Relaxed structures from a DFT study of Y on Si's site in SiGe (F-43m)

They can include metastable forms and reference structures, such as a clean host or a free molecule. Learned potentials proposed many of the starting structures, and made any amorphous part.

A periodic cell (Ge108Si107Y, net moment 1 μB), relaxed in HSE06:
216
Lattice="-0.0001 0 -16.6403 16.6402 0 0.0001 0 -16.6402 0" pbc="T T T"
Ge 11.086 -16.636 -16.635
Ge 16.622 -16.602 -16.595
Ge 2.778 -8.327 -16.635
Ge 13.863 -8.331 -16.635
Ge 0.035 -5.56 -16.613
Ge 11.083 -5.55 -16.635
Ge 2.804 -2.79 -16.604
Ge 13.854 -2.738 -16.613
Si 6.93 -15.257 -15.255
Si 12.477 -15.251 -15.25
Si 4.157 -12.483 -15.255
Si 9.703 -12.482 -15.253
Si 15.25 -12.481 -15.251
Si 1.385 -9.712 -15.253
Si 6.932 -9.71 -15.253
Si 4.162 -6.936 -15.251
Si 6.932 -4.163 -15.252
Si 9.702 -1.389 -15.253
Si 1.379 -15.243 -15.243
Si 12.476 -9.713 -15.249
Si 9.701 -6.937 -15.249
Si 15.25 -6.938 -15.25
Si 1.428 -4.167 -15.228
Si 12.476 -4.164 -15.25
Si 4.167 -1.396 -15.247
Si 15.246 -1.345 -15.226
Ge 0.003 -13.859 -13.859
Ge 5.544 -13.869 -13.869
Ge 11.088 -13.867 -13.866
Ge 2.773 -11.096 -13.866
Ge 8.318 -11.096 -13.867
Ge 13.864 -11.097 -13.865
Ge -0.001 -8.327 -13.864
Ge 5.546 -8.325 -13.867
Ge 11.091 -8.322 -13.867
Ge 8.316 -5.549 -13.865
Ge 13.868 -5.546 -13.864
Ge 0.001 -2.773 -13.878
Ge 5.552 -2.77 -13.862
Ge 11.087 -2.775 -13.864
Ge 2.772 -0.002 -13.875
Ge 8.317 -0.001 -13.866
Ge 2.772 -5.573 -13.842
Ge 13.84 -0.001 -13.841
Si 4.156 -15.258 -12.485
Si 9.704 -15.254 -12.48
Si 15.251 -15.252 -12.481
Si 1.384 -12.477 -12.477
Si 6.931 -12.483 -12.482
Si 12.477 -12.482 -12.481
Si 4.16 -9.71 -12.481
Si 9.705 -9.709 -12.481
Si 15.249 -9.71 -12.479
Si 1.385 -6.951 -12.467
Si 6.932 -6.937 -12.481
Si 12.478 -6.936 -12.482
Si 4.161 -4.163 -12.482
Si 9.703 -4.165 -12.48
Si 15.258 -4.156 -12.484
Si 1.386 -1.388 -12.486
Si 6.935 -1.39 -12.478
Si 12.463 -1.389 -12.467
Ge 2.773 -13.867 -11.097
Ge 8.318 -13.867 -11.096
Ge 13.864 -13.866 -11.096
Ge 5.547 -11.096 -11.096
Ge 11.092 -11.095 -11.094
Ge 16.637 -11.098 -11.096
Ge 2.774 -8.329 -11.089
Ge 8.319 -8.322 -11.094
Ge 13.863 -8.322 -11.095
Ge 11.092 -5.55 -11.095
Ge 5.548 -5.549 -11.097
Ge 16.638 -5.55 -11.096
Ge 2.772 -2.774 -11.099
Ge 8.315 -2.776 -11.097
Ge 13.864 -2.776 -11.096
Ge -0.001 -0.001 -11.099
Ge 5.546 -0.001 -11.097
Ge 11.085 0 -11.089
Si 1.385 -15.254 -9.712
Si 6.932 -15.254 -9.711
Si 12.478 -15.25 -9.711
Si 4.16 -12.482 -9.711
Si 9.705 -12.481 -9.708
Si 15.249 -12.482 -9.708
Si 1.387 -9.718 -9.72
Si 6.933 -9.709 -9.709
Si 12.478 -9.708 -9.707
Si 4.163 -6.936 -9.712
Si 9.705 -6.936 -9.707
Si 15.251 -6.935 -9.711
Si 1.388 -4.163 -9.713
Si 6.932 -4.164 -9.709
Si 12.478 -4.163 -9.711
Si 4.16 -1.389 -9.712
Si 9.695 -1.387 -9.72
Si 15.251 -1.386 -9.713
Ge 2.778 -16.636 -8.327
Ge 13.865 -16.637 -8.328
Ge 0 -13.867 -8.325
Ge 5.547 -13.867 -8.326
Ge 11.092 -13.867 -8.322
Ge 2.774 -11.088 -8.331
Ge 8.319 -11.094 -8.322
Ge 13.864 -11.096 -8.321
Ge 5.546 -8.321 -8.322
Ge 11.093 -8.321 -8.32
Ge 16.632 -8.345 -8.344
Ge 8.318 -5.55 -8.321
Ge 2.777 -5.548 -8.328
Ge 13.865 -5.549 -8.322
Ge -0.001 -2.775 -8.331
Ge 5.547 -2.774 -8.325
Ge 11.069 -2.782 -8.344
Ge 8.326 0.001 -8.331
Si 1.385 -12.465 -6.953
Si 1.402 -6.981 -6.98
Si 6.949 -1.388 -6.953
Si 12.433 -1.371 -6.98
Si 4.163 -15.25 -6.937
Si 9.702 -15.25 -6.937
Si 15.251 -15.252 -6.933
Si 6.932 -12.482 -6.937
Si 12.479 -12.484 -6.935
Si 4.164 -9.712 -6.937
Si 9.706 -9.708 -6.935
Si 15.251 -9.712 -6.934
Si 6.93 -6.935 -6.935
Si 12.48 -6.934 -6.933
Si 4.162 -4.163 -6.934
Si 9.702 -4.163 -6.934
Si 15.256 -4.159 -6.939
Si 1.387 -1.387 -6.949
Ge 0.039 -16.616 -5.554
Ge 2.774 -13.839 -5.577
Ge 5.549 -11.096 -5.55
Ge 8.318 -8.321 -5.55
Ge 0.01 -5.605 -5.604
Ge 13.809 -2.765 -5.603
Ge 2.798 -2.735 -5.555
Ge 5.575 0 -5.577
Ge 11.085 -16.637 -5.549
Ge 8.318 -13.865 -5.55
Ge 13.869 -13.865 -5.544
Ge 11.093 -11.096 -5.55
Ge 16.638 -11.097 -5.549
Ge 2.777 -8.33 -5.549
Ge 13.865 -8.323 -5.548
Ge 5.549 -5.545 -5.544
Ge 11.091 -5.549 -5.548
Ge 8.317 -2.775 -5.549
Si 6.934 -15.251 -4.163
Si 12.478 -15.252 -4.162
Si 1.433 -15.223 -4.167
Si 4.163 -12.48 -4.163
Si 9.705 -12.481 -4.164
Si 15.259 -12.485 -4.154
Si 1.388 -9.713 -4.163
Si 6.933 -9.709 -4.164
Si 12.479 -9.712 -4.162
Si 4.162 -6.936 -4.163
Si 9.702 -6.935 -4.162
Si 15.255 -6.94 -4.157
Si 1.448 -4.23 -4.227
Si 6.929 -4.155 -4.154
Si 12.474 -4.159 -4.156
Si 9.701 -1.386 -4.163
Si 4.192 -1.341 -4.168
Si 15.185 -1.327 -4.226
Ge 16.02 -3.396 -3.382
Ge 2.845 -16.57 -2.799
Ge 0.002 -13.878 -2.77
Ge 5.563 -13.851 -2.771
Ge 11.088 -13.866 -2.774
Ge 2.773 -11.098 -2.774
Ge 8.32 -11.094 -2.777
Ge 13.864 -11.097 -2.775
Ge -0.002 -8.331 -2.774
Ge 5.548 -8.326 -2.774
Ge 11.069 -8.345 -2.781
Ge 13.807 -5.607 -2.76
Ge 8.317 -5.549 -2.775
Ge 5.536 -2.772 -2.77
Ge 11.082 -2.775 -2.774
Ge 8.315 -0.001 -2.774
Ge 13.857 -16.615 -2.735
Ge 2.799 -5.558 -2.736
Y 1.023 -1.735 -1.805
Si 9.702 -15.254 -1.388
Si 4.186 -15.227 -1.389
Si 1.387 -12.485 -1.387
Si 6.942 -12.472 -1.388
Si 12.463 -12.467 -1.388
Si 4.16 -9.712 -1.388
Si 9.696 -9.718 -1.385
Si 15.25 -9.714 -1.385
Si 6.946 -6.95 -1.388
Si 12.431 -6.983 -1.369
Si 1.386 -6.949 -1.386
Si 9.7 -4.163 -1.385
Si 6.928 -1.387 -1.387
Si 12.464 -1.388 -1.386
Si 15.249 -15.229 -1.341
Si 4.184 -4.165 -1.342
Si 15.181 -4.233 -1.318
Ge 2.772 -13.871 0.001
Ge 8.317 -13.867 0
Ge 13.84 -13.842 0
Ge -0.001 -11.099 0
Ge 5.547 -11.096 0
Ge 11.084 -11.09 0.001
Ge 8.324 -8.329 0.001
Ge 5.571 -5.573 -0.001
Ge 8.315 -2.774 0
Ge 5.542 -0.002 0.001
